Relaxed point defects in Hg3TeI4 (Cc)

Each is one defect in a periodic cell, named by the atoms that it adds and removes. Nearby atoms may have rearranged, and its site needn't be the most stable one. Unless it was free, the lattice is the bulk crystal's, which may come from another functional.

Na in place of one Hg atom (Hg17I24NaTe6, charge -1), loosely relaxed in r2SCAN+rVV10:
48
Lattice="-4.1741 0 11.8138 -7.3114 10.2869 -0.5279 -7.3114 -10.2869 -0.5279" pbc="T T T"
Na -10.918 1.842 -0.42
I -10.891 -1.439 -0.256
I -10.77 5.166 -0.097
Hg -7.422 10.009 -0.11
Hg -7.467 -3.455 -0.031
I -3.625 2.007 0.277
Hg -7.767 3.129 0.544
Hg -4.301 5.468 0.482
Hg -4.272 -1.083 0.595
Te -6.708 -8.207 0.832
Te -6.965 -1.189 1.301
Te -6.896 5.52 1.402
I -9.662 -4.788 1.916
I -9.7 1.931 2.36
I -2.364 -1.354 2.551
Hg -13.376 1.3 2.745
I -13.294 -1.83 3.049
I -6.141 -5.249 3.575
Hg -6.431 -2.332 3.686
I -5.784 1.526 3.753
Hg -6.184 4.512 3.779
I -9.597 5.76 4.188
I -9.562 -1.241 4.339
I -9.324 -7.825 4.358
I -12.759 1.559 5.381
Hg -13.803 -2.202 5.773
Hg -9.558 3.605 5.75
Hg -13.727 4.54 5.827
I -13.032 -5.331 5.892
Hg -9.454 -9.8 6.141
Hg -9.601 -3.209 6.149
I -5.783 -1.997 6.335
Hg -6.44 1.016 6.468
Te -9.186 8.223 7.018
Te -9.129 1.305 7.077
Te -9.029 -5.575 7.251
I -11.95 -1.832 7.831
I -11.765 4.793 7.781
I -15.414 1.721 8.387
I -4.62 1.407 8.527
Hg -15.772 -1.253 8.957
Hg -8.507 2.333 9.481
I -8.247 5.316 9.507
I -8.298 -1.592 9.616
Hg -8.3 -4.667 9.672
I -11.68 -5.474 10.052
I -11.722 7.786 10.201
I -11.793 1.35 10.308

Na in place of one Hg atom (Hg17I24NaTe6, atomic moments summing to 0.6 μB), relaxed in r2SCAN+rVV10:
48
Lattice="-4.1741 0 11.8138 -7.3114 10.2869 -0.5279 -7.3114 -10.2869 -0.5279" pbc="T T T"
Na -10.685 1.786 -0.475
I -10.968 -1.411 -0.27
I -10.783 5.121 -0.105
Hg -7.465 -3.492 -0.025
Hg -7.493 9.984 -0.029
I -3.598 1.996 0.274
Hg -7.7 3.142 0.53
Hg -4.305 5.448 0.498
Hg -4.307 -1.079 0.584
Te -6.533 -8.241 0.822
Te -6.991 -1.202 1.278
Te -6.897 5.531 1.431
I -9.652 -4.777 1.909
I -9.706 1.956 2.387
I -2.339 -1.35 2.493
Hg -13.316 1.259 2.789
I -13.323 -1.814 3.032
I -6.124 -5.254 3.587
Hg -6.465 -2.326 3.672
I -5.784 1.533 3.725
Hg -6.167 4.502 3.792
I -9.616 5.745 4.187
I -9.298 -7.852 4.279
I -9.58 -1.232 4.353
I -12.791 1.554 5.437
Hg -13.789 -2.221 5.784
Hg -9.547 3.614 5.778
Hg -13.693 4.558 5.847
I -13.029 -5.311 5.892
Hg -9.449 -9.798 6.102
Hg -9.638 -3.196 6.174
I -5.797 -2.013 6.309
Hg -6.474 0.992 6.427
Te -9.177 8.227 6.969
Te -9.143 1.303 7.087
Te -9.011 -5.568 7.249
I -11.758 4.804 7.822
I -11.955 -1.848 7.859
I -4.606 1.401 8.44
I -15.502 1.704 8.406
Hg -15.844 -1.315 8.939
Hg -8.464 2.341 9.47
I -8.22 5.323 9.528
I -8.286 -1.607 9.604
Hg -8.287 -4.637 9.669
I -11.669 -5.538 10.084
I -11.72 7.826 10.194
I -11.785 1.336 10.326

Na in place of one Hg atom (Hg17I24NaTe6, charge +1), relaxed in r2SCAN+rVV10:
48
Lattice="-4.1741 0 11.8138 -7.3114 10.2869 -0.5279 -7.3114 -10.2869 -0.5279" pbc="T T T"
Na -10.845 2.114 -0.732
Hg -7.323 3.643 -0.303
I -10.522 5.21 -0.263
I -10.726 -1.397 -0.222
Hg -11.383 -4.404 -0.007
Hg -4.457 -1.171 0.182
I -3.821 1.804 0.344
Hg -7.044 -4.459 0.527
Te -7.075 -1.776 0.84
Hg -8.039 9.985 0.937
Te -6.775 5.873 1.018
Te -7.903 -8.115 2.111
I -9.71 -4.843 2.161
I -10.046 1.857 2.155
I -2.973 -1.706 2.589
Hg -12.724 1.692 2.593
I -13.359 -1.526 2.881
I -6.19 1.718 3.427
Hg -6.361 4.692 3.428
Hg -6.572 -2.018 3.476
I -5.964 -5.077 3.613
I -9.456 5.481 4.154
I -9.562 -1.176 4.351
I -9.424 -8.529 4.483
I -12.775 -5.098 5.43
I -12.699 1.728 5.505
Hg -13.824 -2.154 5.562
Hg -9.804 3.595 5.999
I -5.768 -1.711 6.053
Hg -6.876 1.136 6.056
Hg -6.797 -6.111 6.174
Hg -9.643 -3.151 6.15
Te -9.051 7.757 7.173
Hg -2.828 -0.09 7.324
Te -9.179 -5.48 7.375
Te -9.246 1.39 7.417
I -12.023 -1.768 7.748
I -12.086 5.191 7.875
I -4.762 1.8 7.986
I -15.537 1.478 8.236
Hg -15.525 -1.469 8.975
I -14.346 -5.035 9.263
I -7.894 -1.567 9.337
Hg -7.591 -4.541 9.406
Hg -8.094 2.639 9.507
I -11.946 1.365 10.26
I -11.487 8.835 10.427
I -10.958 -6.944 11.218
